Relaxed structures from a DFT study of these cases:
- As in place of one Ti atom 1.3 Å below the Al-terminated Al3Ti(110) surface
- As in place of one Ti atom 4.0 Å below the Al-terminated Al3Ti(110) surface

They can include metastable forms, forms that only their symmetry keeps from distorting, and reference structures, such as a clean host or a free molecule. Many lattices were held, and may come from another functional. Learned potentials proposed many of the starting structures, and made any amorphous part.

A slab (42 Al, 1 As and 11 Ti atoms), relaxed in rev-vdW-DF2 with the first 18 atoms held:
54
Lattice="9.1961 0 0 -4.0263 7.6053 0 0 0 24.3" pbc="T T F"
Al 4.598 0 5.5
Al 6.992 1.268 5.5
Al 0.191 2.535 5.5
Al 2.585 3.803 5.5
Al 4.979 5.07 5.5
Al -1.823 6.338 5.5
Ti 0 0 6.854
Al 2.394 1.268 6.854
Ti 4.789 2.535 6.854
Al -2.013 3.803 6.854
Ti 0.381 5.07 6.854
Al 2.776 6.338 6.854
Al 4.598 0 8.209
Al 6.992 1.268 8.209
Al 0.191 2.535 8.209
Al 2.585 3.803 8.209
Al 4.979 5.07 8.209
Al -1.823 6.338 8.209
Ti 2.388 1.264 9.617
Al 4.788 2.535 9.569
Ti -2.007 3.806 9.618
Al 0.389 5.074 9.57
Al 5.162 7.601 9.57
Ti 2.775 6.338 9.681
Al 4.599 0 10.935
Al 6.991 1.266 10.935
Al 0.19 2.535 10.924
Al 2.586 3.803 10.935
Al 4.978 5.07 10.935
Al -1.823 6.338 10.924
Al 2.381 1.26 12.3
Ti 4.788 2.535 12.287
Al -2.001 3.81 12.3
Ti 0.398 5.079 12.273
Ti 5.152 7.595 12.273
Al 2.775 6.337 12.513
Al 4.553 0.02 13.629
Al 6.999 1.315 13.628
Al 0.189 2.533 13.612
Al 2.576 3.754 13.629
Al 5.023 5.049 13.629
Al -1.823 6.338 13.613
Ti 2.334 1.236 15.011
Ti -1.956 3.834 15.012
Al 4.784 2.537 15.112
Al 0.553 5.159 15.092
Al 4.99 7.514 15.095
Al 0.185 2.533 16.242
Al -1.827 6.338 16.243
Al 4.474 0.169 16.416
Al 6.914 1.456 16.409
Al 2.654 3.605 16.414
Al 5.094 4.9 16.409
As 2.754 6.319 16.599

A slab (42 Al, 1 As and 11 Ti atoms), relaxed in rev-vdW-DF2 with the first 18 atoms held:
54
Lattice="9.1961 0 0 -4.0263 7.6053 0 0 0 24.3" pbc="T T F"
Al 4.598 0 5.5
Al 6.992 1.268 5.5
Al 0.191 2.535 5.5
Al 2.585 3.803 5.5
Al 4.979 5.07 5.5
Al -1.823 6.338 5.5
Ti 0 0 6.854
Al 2.394 1.268 6.854
Ti 4.789 2.535 6.854
Al -2.013 3.803 6.854
Ti 0.381 5.07 6.854
Al 2.776 6.338 6.854
Al 4.598 0 8.209
Al 6.992 1.268 8.209
Al 0.191 2.535 8.209
Al 2.585 3.803 8.209
Al 4.979 5.07 8.209
Al -1.823 6.338 8.209
Al 0.011 0.004 9.562
Ti 2.404 1.272 9.64
Ti 7.173 3.797 9.64
Al 0.372 5.063 9.562
Ti 2.775 6.337 9.645
Al 4.789 2.534 9.73
Al 7.029 1.266 10.895
Al 0.19 2.534 10.947
Al 2.549 3.803 10.896
Al 4.999 5.1 10.896
Al -1.823 6.337 10.948
Al 0.552 7.574 10.895
Al 2.452 1.297 12.327
Al 7.127 3.772 12.328
Ti 0.4 5.08 12.278
Al 2.776 6.336 12.314
Ti 5.151 7.595 12.278
As 4.786 2.533 13.582
Al 7.105 1.186 13.723
Al 0.191 2.534 13.656
Al 2.471 3.884 13.724
Al 4.976 5.208 13.724
Al -1.823 6.338 13.656
Al 0.575 7.465 13.724
Ti 2.775 6.337 15.025
Ti 2.489 1.317 15.122
Ti 7.087 3.751 15.123
Al 0.068 0.035 15.192
Al 0.312 5.033 15.192
Al 4.788 2.534 16.145
Al 0.189 2.535 16.333
Al -1.823 6.337 16.334
Al 7.059 1.164 16.375
Al 2.516 3.903 16.377
Al 4.931 5.182 16.376
Al 0.616 7.491 16.377
